Relaxed crystal structures

Cu2ZnSiS4 (I-4), relaxed in HSE06+D3:
{"group": "I-4", "cell": {"a": 5.237, "c": 10.247}, "sites": [["Cu", "2a", 0, 0, 0], ["Cu", "2c", 0, 0.5, 0.25], ["Zn", "2b", 0, 0, 0.5], ["Si", "2d", 0, 0.5, 0.75], ["S", "8g", 0.2379, 0.2673, 0.6312]]}
